Relaxed surfaces of SiS2 (P-3m1)

Miller indices refer to the conventional cell with roughly a = 3.3 Å, c = 5.7 Å. A slab's termination, or an adsorbate's site, needn't be the most stable one. Unless it was free, the lattice is the bulk crystal's, which may come from another functional.

A (0001) slab (6 S and 3 Si atoms), relaxed in r2SCAN+rVV10:
9
Lattice="3.2812 0 0 -1.6406 2.8416 0 0 0 28.1341" pbc="T T F"
S 1.641 0.947 6.862
Si 0 0 8.171
S 0 1.894 9.481
S 1.641 0.947 12.757
Si 0 0 14.067
S 0 1.894 15.377
S 1.641 0.947 18.653
Si 0 0 19.963
S 0 1.894 21.272
